Relaxed structures: Pnma PbCl2(100) on Pm-3m BaSnO3(100)

2 cells of PbCl2(100) on 5 of BaSnO3(100), with [001] along [012]; the film is strained by +1.9% and +1.8% in the plane and −1.8% along its normal. The learned potential PET-MAD placed the film on the substrate, for up to three pairs of terminations. DFT then relaxed up to 6 Å on each side of the interface, with the rest of the substrate held and the rest of the film rigid, and the same atoms of each slab alone.

The interface (25 Ba, 40 Cl, 75 O, 20 Pb and 25 Sn atoms), relaxed in r2SCAN+rVV10:
185
Lattice="4.1233 8.2465 0 -8.2465 4.1233 0 0 0 56" pbc="T T F"
O -2.065 2.06 7.302
O -6.188 6.183 7.302
O -2.065 6.183 7.302
O 2.059 6.183 7.302
O -2.065 10.307 7.302
Ba -8.245 4.122 7.426
Ba -4.122 4.122 7.426
Ba 0.001 4.122 7.426
Ba -4.122 8.245 7.426
Ba 0.001 8.245 7.426
Sn -2.063 2.059 9.341
Sn -6.186 6.183 9.341
Sn -2.063 6.183 9.341
Sn 2.061 6.183 9.341
Sn -2.063 10.306 9.341
O 0 2.06 9.362
O -6.184 4.122 9.363
O -2.061 4.122 9.363
O -4.123 6.183 9.362
O 0 6.183 9.362
O -6.184 8.245 9.363
O -2.061 8.245 9.363
O 2.062 8.245 9.363
O -4.123 10.307 9.362
O 0 10.307 9.362
O -2.063 2.062 11.412
Ba -4.126 4.12 11.441
Ba -0.003 4.12 11.441
O -6.186 6.185 11.412
O -2.063 6.185 11.412
O 2.061 6.185 11.412
Ba -4.126 8.244 11.441
Ba -0.002 8.244 11.441
Ba 4.121 8.244 11.441
O -2.063 10.309 11.412
O -4.123 2.062 13.475
Sn -2.062 2.062 13.475
O 0 2.062 13.475
O -6.185 4.123 13.475
O -2.062 4.123 13.475
O 2.062 4.123 13.475
Sn -6.185 6.185 13.475
O -4.123 6.185 13.475
Sn -2.062 6.185 13.475
O 0 6.185 13.475
Sn 2.062 6.185 13.475
O -2.062 8.247 13.475
O 2.062 8.246 13.475
O -4.123 10.308 13.475
Sn -2.062 10.308 13.475
Ba 0 0 15.537
O -2.062 2.062 15.537
Ba -4.123 4.123 15.537
Ba 0 4.123 15.537
O -6.185 6.185 15.537
O -2.062 6.185 15.537
O 2.062 6.185 15.537
Ba -4.123 8.246 15.537
Ba 0 8.246 15.537
O -2.062 10.308 15.537
O -4.123 2.062 17.598
Sn -2.062 2.062 17.598
O 0 2.062 17.598
O -6.185 4.123 17.598
O -2.062 4.123 17.598
O 2.062 4.123 17.598
Sn -6.185 6.185 17.598
O -4.123 6.185 17.598
Sn -2.062 6.185 17.598
O 0 6.185 17.598
Sn 2.062 6.185 17.598
O -2.062 8.247 17.598
O 2.062 8.246 17.598
O -4.123 10.308 17.598
Sn -2.062 10.308 17.598
Ba 0 0 19.66
O -2.062 2.062 19.66
Ba -4.123 4.123 19.66
Ba 0 4.123 19.66
O -6.185 6.185 19.66
O -2.062 6.185 19.66
O 2.062 6.185 19.66
Ba -4.123 8.246 19.66
Ba 0 8.246 19.66
O -2.062 10.308 19.66
O -4.119 2.063 21.684
Sn -2.067 2.057 21.709
O -0.013 2.084 21.701
O -6.2 4.117 21.692
Sn -6.195 6.182 21.706
O -4.123 6.178 21.736
Sn -2.063 6.189 21.736
O -0.001 6.179 21.724
Sn 2.065 6.187 21.73
O -2.058 8.246 21.711
O 2.067 8.238 21.69
O -6.17 8.253 21.743
O -4.119 10.305 21.749
Sn -2.054 10.309 21.705
O -2.072 4.129 21.758
O -6.246 6.111 23.727
O -2.103 1.958 23.762
Ba -4.122 4.141 23.782
Ba -0.002 4.148 23.804
O -2.025 6.261 23.837
O 2.016 6.264 23.821
Ba -4.115 8.24 23.804
Ba -0.005 8.219 23.793
Ba 4.11 8.242 23.794
O -1.968 10.3 23.761
O -2.054 4.086 25.635
O 2.026 4.091 25.63
O -4.173 6.21 25.64
Sn -6.197 6.188 25.746
O -4.093 10.329 25.693
O 0.004 2.023 25.787
Sn -2.032 2.084 25.775
O -6.164 4.134 25.829
Sn -2.062 10.361 25.767
Sn -2.145 6.124 25.915
Sn 2.109 6.121 25.879
O -0.008 6.373 25.953
O -1.936 8.329 26.014
O 1.935 8.294 26.033
O 0.012 10.236 26.028
Pb -0.022 8.123 27.576
Cl 2.111 5.969 28.293
Cl -2.215 6.106 28.293
Pb -3.315 10.785 29.135
Cl 3.691 8.387 30.645
Cl -4.084 8.803 30.623
Cl -0.984 10.622 30.567
Cl 0.055 6.983 30.762
Cl 0.973 3.589 31.591
Cl -3.172 5.645 31.665
Pb 2.205 6.374 32.441
Pb -1.692 8.437 32.405
Pb -1.678 3.456 32.642
Pb -5.876 5.367 32.715
Cl 1.078 8.918 33.301
Cl -3.112 10.932 33.38
Cl -0.645 5.446 34.238
Cl -4.848 7.455 34.274
Cl 0.037 1.729 34.552
Cl -4.086 3.791 34.552
Cl 2.455 6.56 35.469
Cl -1.668 8.621 35.469
Pb 1.099 3.836 36.181
Pb -3.024 5.897 36.181
Pb 1.09 8.985 36.363
Pb -3.034 11.047 36.363
Cl -1.667 3.464 37.062
Cl -5.791 5.526 37.062
Cl 0.036 6.891 37.994
Cl -4.087 8.953 37.994
Cl 3.448 8.514 38.292
Cl -0.675 10.576 38.292
Cl 1.02 3.683 39.192
Cl -3.104 5.744 39.192
Pb 2.384 6.407 39.894
Pb -1.74 8.469 39.894
Pb -1.738 3.327 40.074
Pb -5.861 5.389 40.074
Cl 1.029 8.844 40.767
Cl -3.095 10.905 40.767
Cl -0.685 5.421 41.697
Cl -4.808 7.483 41.697
Cl 0.037 1.729 41.987
Cl -4.086 3.791 41.987
Cl 2.462 6.552 42.898
Cl -1.661 8.614 42.898
Pb 1.003 3.758 43.608
Pb -3.12 5.819 43.608
Pb 1.071 8.925 43.858
Pb -3.053 10.987 43.858
Cl -1.649 3.519 44.653
Cl -5.772 5.58 44.653
Cl -0.009 6.734 45.351
Cl -4.133 8.796 45.351
Cl 3.369 8.365 45.788
Cl -0.755 10.427 45.788
Pb 2.378 6.442 47.31
Pb -1.746 8.504 47.31
Cl 0.728 8.251 48.63
Cl -3.396 10.312 48.63

The strained slab of Pnma PbCl2(100) alone (40 Cl and 20 Pb atoms), relaxed in r2SCAN+rVV10:
60
Lattice="4.1233 8.2465 0 -8.2465 4.1233 0 0 0 34.56" pbc="T T F"
Cl 2.752 7.117 6.77
Cl -1.386 9.184 6.773
Pb 0.981 9.004 8.093
Pb -3.139 11.067 8.094
Cl 0.106 7.015 9.605
Cl -4.017 9.078 9.608
Cl -0.586 0.36 10.061
Cl -4.691 2.413 10.06
Cl 0.918 3.655 10.729
Cl -3.205 5.717 10.731
Pb 2.402 6.419 11.543
Pb -1.722 8.478 11.545
Pb -1.974 3.486 11.779
Pb -6.096 5.55 11.777
Cl 1 8.785 12.522
Cl -3.12 10.849 12.516
Cl -0.766 5.389 13.414
Cl -4.888 7.449 13.412
Cl 0.004 1.689 13.712
Cl -4.119 3.75 13.712
Cl 2.422 6.519 14.629
Cl -1.701 8.581 14.629
Pb 1.066 3.795 15.341
Pb -3.057 5.857 15.341
Pb 1.057 8.945 15.523
Pb -3.067 11.006 15.523
Cl -1.7 3.424 16.222
Cl -5.824 5.485 16.222
Cl 0.003 6.851 17.154
Cl -4.12 8.913 17.154
Cl 3.415 8.474 17.452
Cl -0.708 10.536 17.452
Cl 0.986 3.642 18.352
Cl -3.137 5.704 18.352
Pb 2.35 6.367 19.054
Pb -1.773 8.428 19.054
Pb -1.771 3.287 19.234
Pb -5.895 5.348 19.234
Cl 0.995 8.803 19.927
Cl -3.128 10.865 19.927
Cl -0.718 5.381 20.857
Cl -4.841 7.442 20.857
Cl 0.004 1.689 21.147
Cl -4.119 3.75 21.147
Cl 2.429 6.512 22.058
Cl -1.695 8.573 22.058
Pb 0.97 3.717 22.768
Pb -3.153 5.779 22.768
Pb 1.037 8.885 23.018
Pb -3.086 10.947 23.018
Cl -1.682 3.478 23.813
Cl -5.805 5.54 23.813
Cl -0.043 6.694 24.511
Cl -4.166 8.755 24.511
Cl 3.336 8.325 24.948
Cl -0.788 10.386 24.948
Pb 2.345 6.402 26.47
Pb -1.779 8.463 26.47
Cl 0.694 8.21 27.79
Cl -3.429 10.272 27.79

The interface (25 Ba, 40 Cl, 75 O, 20 Pb and 25 Sn atoms), relaxed in r2SCAN+rVV10:
185
Lattice="4.1233 8.2465 0 -8.2465 4.1233 0 0 0 53.76" pbc="T T F"
Sn -2.063 2.06 7.032
O -0.001 2.059 7.013
O -6.182 4.122 7.013
O -2.059 4.122 7.013
Sn -6.187 6.184 7.032
O -4.124 6.182 7.013
Sn -2.063 6.184 7.032
O -0.001 6.182 7.013
Sn 2.06 6.184 7.032
O -6.182 8.245 7.013
O -2.059 8.245 7.013
O 2.064 8.245 7.013
O -4.124 10.306 7.013
Sn -2.063 10.307 7.032
O -0.001 10.306 7.013
Ba -4.125 4.12 9.004
Ba -0.002 4.12 9.004
Ba -4.125 8.243 9.004
Ba -0.002 8.243 9.004
Ba 4.122 8.243 9.004
O -2.062 2.061 9.058
O -6.185 6.184 9.058
O -2.062 6.184 9.058
O 2.062 6.184 9.058
O -2.062 10.307 9.058
O -4.123 2.061 11.114
Sn -2.061 2.06 11.12
O 0.001 2.061 11.114
O -6.183 4.122 11.114
O -2.059 4.122 11.114
Sn -6.184 6.183 11.12
O -4.123 6.184 11.114
Sn -2.061 6.183 11.12
O 0.001 6.184 11.114
Sn 2.062 6.183 11.12
O -6.183 8.245 11.114
O -2.059 8.245 11.114
O 2.064 8.245 11.114
O -4.122 10.308 11.114
Sn -2.061 10.306 11.12
Ba 0 0 13.174
O -2.062 2.062 13.174
Ba -4.123 4.123 13.174
Ba 0 4.123 13.174
O -6.185 6.185 13.174
O -2.062 6.185 13.174
O 2.062 6.185 13.174
Ba -4.123 8.246 13.174
Ba 0 8.246 13.174
O -2.062 10.308 13.174
O -4.123 2.062 15.236
Sn -2.062 2.062 15.236
O 0 2.062 15.236
O -6.185 4.123 15.236
O -2.062 4.123 15.236
O 2.062 4.123 15.236
Sn -6.185 6.185 15.236
O -4.123 6.185 15.236
Sn -2.062 6.185 15.236
O 0 6.185 15.236
Sn 2.062 6.185 15.236
O -2.062 8.247 15.236
O 2.062 8.246 15.236
O -4.123 10.308 15.236
Sn -2.062 10.308 15.236
Ba 0 0 17.298
O -2.062 2.062 17.298
Ba -4.123 4.123 17.298
Ba 0 4.123 17.298
O -6.185 6.185 17.298
O -2.062 6.185 17.298
O 2.062 6.185 17.298
Ba -4.123 8.246 17.298
Ba 0 8.246 17.298
O -2.062 10.308 17.298
O -4.123 2.062 19.359
Sn -2.062 2.062 19.359
O 0 2.062 19.359
O -6.185 4.123 19.359
O -2.062 4.123 19.359
O 2.062 4.123 19.359
Sn -6.185 6.185 19.359
O -4.123 6.185 19.359
Sn -2.062 6.185 19.359
O 0 6.185 19.359
Sn 2.062 6.185 19.359
O -2.062 8.247 19.359
O 2.062 8.246 19.359
O -4.123 10.308 19.359
Sn -2.062 10.308 19.359
Ba -0.002 0.004 21.401
O -2.054 2.057 21.423
Ba -4.122 4.126 21.4
Ba -0.001 4.122 21.401
O -6.195 6.189 21.419
O -2.058 6.185 21.421
O 2.052 6.19 21.422
Ba -4.128 8.244 21.396
Ba 0.002 8.248 21.402
O -2.058 10.307 21.415
O -4.127 10.309 23.445
O -4.117 2.077 23.458
Sn -2.059 2.066 23.508
O -0.004 2.059 23.486
O -6.19 4.128 23.454
O -2.054 4.125 23.47
O 2.044 4.119 23.465
Sn -6.193 6.181 23.504
O -4.13 6.177 23.452
Sn -2.066 6.187 23.499
O -0.002 6.188 23.486
Sn 2.059 6.185 23.501
O -2.058 8.248 23.461
O 2.057 8.25 23.493
Sn -2.063 10.314 23.484
Ba -4.132 4.112 25.403
Ba -0.006 4.154 25.412
Ba -4.127 8.238 25.367
Ba -0.012 8.285 25.418
Ba -4.13 12.342 25.42
O -2.085 6.176 25.538
O 2.087 6.163 25.539
O -2.052 10.332 25.51
O -2.073 2.085 25.56
O -6.183 6.171 25.552
Cl 0.147 6.65 28.225
Cl -3.701 9.033 28.403
Cl -0.462 10.346 28.774
Cl 3.466 8.173 28.88
Pb 2.288 5.763 29.719
Pb -1.919 7.477 29.952
Pb -2.146 2.124 30.086
Pb -6.152 4.107 30.123
Cl -4.748 6.631 30.62
Cl -0.91 4.739 30.741
Cl 0.952 8.196 31.593
Cl -3.126 10.257 31.674
Cl 0.275 1.533 31.979
Cl -3.946 3.556 31.985
Cl 1.959 4.975 32.825
Cl -2.159 7.096 32.935
Pb 3.338 7.725 33.6
Pb -0.824 9.753 33.648
Pb -0.8 4.641 33.733
Pb -4.924 6.703 33.733
Cl -2.157 1.911 34.425
Cl -6.28 3.973 34.425
Cl 0.253 6.735 35.356
Cl -3.87 8.797 35.356
Cl 0.975 3.043 35.646
Cl -3.148 5.105 35.646
Cl 3.393 7.874 36.562
Cl -0.731 9.935 36.562
Pb 2.037 5.15 37.274
Pb -2.087 7.211 37.274
Pb -2.096 2.053 37.456
Pb -6.219 4.114 37.456
Cl -0.73 4.779 38.156
Cl -4.853 6.84 38.156
Cl 0.974 8.206 39.087
Cl -3.149 10.267 39.087
Cl 0.263 1.582 39.386
Cl -3.861 3.644 39.386
Cl 1.957 4.997 40.286
Cl -2.166 7.058 40.286
Pb 3.321 7.722 40.988
Pb -0.802 9.783 40.988
Pb -0.8 4.641 41.168
Pb -4.924 6.703 41.168
Cl -2.152 1.927 41.869
Cl -6.276 3.988 41.869
Cl 0.238 6.698 42.77
Cl -3.885 8.76 42.77
Cl 0.996 3.068 43.118
Cl -3.128 5.13 43.118
Cl 3.335 7.766 44.063
Cl -0.788 9.827 44.063
Pb 2.065 5.215 44.612
Pb -2.059 7.276 44.612
Pb -1.835 2.501 45.034
Pb -5.958 4.563 45.034
Cl -0.593 5.035 45.825
Cl -4.716 7.097 45.825
Cl 0.242 1.55 46.648
Cl -3.881 3.611 46.648

The strained slab of Pnma PbCl2(100) alone (40 Cl and 20 Pb atoms), relaxed in r2SCAN+rVV10:
60
Lattice="4.1233 8.2465 0 -8.2465 4.1233 0 0 0 32" pbc="T T F"
Cl 0.185 6.712 6.767
Cl -3.938 8.774 6.767
Cl 3.482 8.096 7.602
Cl -0.641 10.16 7.6
Pb 2.196 5.647 8.359
Pb -1.928 7.71 8.358
Pb -2.095 2.08 8.845
Pb -6.218 4.142 8.846
Cl -0.798 4.649 9.344
Cl -4.921 6.711 9.344
Cl 0.965 8.169 10.292
Cl -3.159 10.231 10.291
Cl 0.201 1.507 10.631
Cl -3.923 3.568 10.631
Cl 1.952 5.01 11.501
Cl -2.171 7.071 11.501
Pb 3.282 7.672 12.275
Pb -0.842 9.732 12.275
Pb -0.809 4.649 12.369
Pb -4.932 6.71 12.369
Cl -2.165 1.919 13.062
Cl -6.289 3.981 13.062
Cl 0.245 6.743 13.992
Cl -3.878 8.805 13.992
Cl 0.967 3.051 14.282
Cl -3.156 5.112 14.282
Cl 3.385 7.881 15.198
Cl -0.739 9.943 15.198
Pb 2.029 5.157 15.91
Pb -2.095 7.219 15.91
Pb -2.104 2.06 16.092
Pb -6.227 4.122 16.092
Cl -0.738 4.786 16.792
Cl -4.861 6.848 16.792
Cl 0.966 8.213 17.723
Cl -3.158 10.275 17.723
Cl 0.254 1.59 18.021
Cl -3.869 3.651 18.021
Cl 1.949 5.004 18.922
Cl -2.174 7.066 18.922
Pb 3.313 7.729 19.624
Pb -0.81 9.791 19.624
Pb -0.809 4.649 19.804
Pb -4.932 6.71 19.804
Cl -2.161 1.934 20.505
Cl -6.284 3.995 20.505
Cl 0.23 6.705 21.406
Cl -3.893 8.767 21.406
Cl 0.988 3.075 21.754
Cl -3.136 5.137 21.754
Cl 3.327 7.773 22.699
Cl -0.796 9.835 22.699
Pb 2.057 5.222 23.248
Pb -2.067 7.284 23.248
Pb -1.843 2.509 23.67
Pb -5.966 4.57 23.67
Cl -0.601 5.043 24.462
Cl -4.725 7.104 24.462
Cl 0.234 1.557 25.284
Cl -3.889 3.619 25.284

The interface (25 Ba, 40 Cl, 75 O, 20 Pb and 25 Sn atoms), relaxed in r2SCAN+rVV10:
185
Lattice="4.1233 8.2465 0 -8.2465 4.1233 0 0 0 56" pbc="T T F"
O -0.001 2.059 6.848
O -6.182 4.122 6.848
O -2.059 4.122 6.848
O -4.124 6.182 6.848
O -0.001 6.182 6.848
O -6.182 8.245 6.848
O -2.059 8.245 6.848
O 2.064 8.245 6.848
O -4.124 10.306 6.848
O -0.001 10.306 6.848
Sn -2.063 2.06 6.866
Sn -6.187 6.184 6.866
Sn -2.063 6.184 6.866
Sn 2.06 6.184 6.866
Sn -2.063 10.307 6.866
Ba -4.125 4.12 8.839
Ba -0.002 4.12 8.839
Ba -4.125 8.243 8.839
Ba -0.002 8.243 8.839
Ba 4.122 8.243 8.839
O -2.062 2.061 8.893
O -6.185 6.184 8.893
O -2.062 6.184 8.893
O 2.062 6.184 8.893
O -2.062 10.307 8.893
O -4.123 2.061 10.949
O 0.001 2.061 10.949
O -6.183 4.122 10.95
O -2.059 4.122 10.95
O -4.123 6.184 10.949
O 0.001 6.184 10.949
O -6.183 8.245 10.95
O -2.059 8.245 10.95
O 2.064 8.245 10.95
O -4.122 10.308 10.949
Sn -2.061 2.06 10.955
Sn -6.184 6.183 10.955
Sn -2.061 6.183 10.955
Sn 2.062 6.183 10.955
Sn -2.061 10.306 10.955
Ba 0 0 13.009
O -2.062 2.062 13.009
Ba -4.123 4.123 13.009
Ba 0 4.123 13.009
O -6.185 6.185 13.009
O -2.062 6.185 13.009
O 2.062 6.185 13.009
Ba -4.123 8.246 13.009
Ba 0 8.246 13.009
O -2.062 10.308 13.009
O -4.123 2.062 15.071
Sn -2.062 2.062 15.071
O 0 2.062 15.071
O -6.185 4.123 15.071
O -2.062 4.123 15.071
O 2.062 4.123 15.071
Sn -6.185 6.185 15.071
O -4.123 6.185 15.071
Sn -2.062 6.185 15.071
O 0 6.185 15.071
Sn 2.062 6.185 15.071
O -2.062 8.247 15.071
O 2.062 8.246 15.071
O -4.123 10.308 15.071
Sn -2.062 10.308 15.071
Ba 0 0 17.133
O -2.062 2.062 17.133
Ba -4.123 4.123 17.133
Ba 0 4.123 17.133
O -6.185 6.185 17.133
O -2.062 6.185 17.133
O 2.062 6.185 17.133
Ba -4.123 8.246 17.133
Ba 0 8.246 17.133
O -2.062 10.308 17.133
O -4.123 2.062 19.194
Sn -2.062 2.062 19.194
O 0 2.062 19.194
O -6.185 4.123 19.194
O -2.062 4.123 19.194
O 2.062 4.123 19.194
Sn -6.185 6.185 19.194
O -4.123 6.185 19.194
Sn -2.062 6.185 19.194
O 0 6.185 19.194
Sn 2.062 6.185 19.194
O -2.062 8.247 19.194
O 2.062 8.246 19.194
O -4.123 10.308 19.194
Sn -2.062 10.308 19.194
Ba -8.241 4.127 21.234
Ba -4.115 4.122 21.243
Ba -0.002 4.116 21.238
O -6.199 6.173 21.25
O 2.045 6.218 21.244
Ba -4.12 8.233 21.244
Ba 0.004 8.239 21.247
O -2.073 2.057 21.27
O -2.065 6.147 21.257
O -2.001 10.302 21.251
O -6.183 8.227 23.25
O -4.126 10.301 23.204
O -0.01 2.057 23.337
O -6.144 4.116 23.265
Sn -6.176 6.178 23.328
O -4.112 6.182 23.292
Sn -2.06 6.171 23.339
O 0.002 6.157 23.27
Sn 2.068 6.178 23.302
O -2.04 8.234 23.275
Sn -2.052 10.29 23.309
O -4.086 2.053 23.442
Sn -2.048 2.055 23.367
O -2.061 4.089 23.387
O 2.054 8.265 23.383
Ba 0.112 4.189 25.242
Ba -4.067 12.267 25.221
Ba -4.197 4.153 25.293
O 2.062 6.094 25.307
Ba -0.054 8.171 25.337
Ba -4.105 8.272 25.291
O -2.178 10.301 25.307
O -6.152 6.171 25.358
O -2.034 6.205 25.363
O -1.946 2.084 25.581
Pb -1.815 2.167 27.815
Cl -0.298 10.123 27.869
Cl 3.152 7.923 28.085
Pb -6.221 4.07 29.281
Cl -3.015 10.274 30.561
Cl 1.12 8.437 30.727
Cl 0.596 1.633 30.825
Cl -3.994 4 30.798
Cl 2.068 4.961 31.622
Cl -2.049 7.022 31.68
Pb 3.259 7.797 32.441
Pb -0.648 9.719 32.453
Pb -0.496 4.741 32.69
Pb -4.716 6.619 32.754
Cl -2.02 2.023 33.364
Cl -6.187 4.009 33.436
Cl 0.428 6.801 34.262
Cl -3.756 8.776 34.311
Cl 1.101 3.075 34.583
Cl -3.023 5.137 34.583
Cl 3.518 7.906 35.499
Cl -0.605 9.967 35.499
Pb 2.162 5.182 36.211
Pb -1.961 7.243 36.211
Pb -1.97 2.085 36.394
Pb -6.093 4.146 36.394
Cl -0.604 4.81 37.093
Cl -4.727 6.872 37.093
Cl 1.1 8.238 38.025
Cl -3.024 10.299 38.025
Cl 0.388 1.614 38.323
Cl -3.735 3.676 38.323
Cl 2.083 5.029 39.223
Cl -2.04 7.09 39.223
Pb 3.447 7.753 39.925
Pb -0.677 9.815 39.925
Pb -0.675 4.673 40.105
Pb -4.798 6.735 40.105
Cl -2.031 1.944 40.797
Cl -6.155 4.005 40.797
Cl 0.379 6.767 41.728
Cl -3.745 8.829 41.728
Cl 1.101 3.075 42.018
Cl -3.023 5.137 42.018
Cl 3.525 7.898 42.929
Cl -0.598 9.96 42.929
Pb 2.066 5.104 43.638
Pb -2.057 7.165 43.638
Pb -1.989 2.025 43.888
Pb -6.113 4.087 43.888
Cl -0.585 4.865 44.684
Cl -4.709 6.927 44.684
Cl 1.054 8.08 45.382
Cl -3.069 10.142 45.382
Cl 0.309 1.465 45.818
Cl -3.815 3.526 45.818
Pb 3.441 7.788 47.341
Pb -0.682 9.85 47.341
Cl -2.332 1.35 48.661
Cl -6.456 3.412 48.661
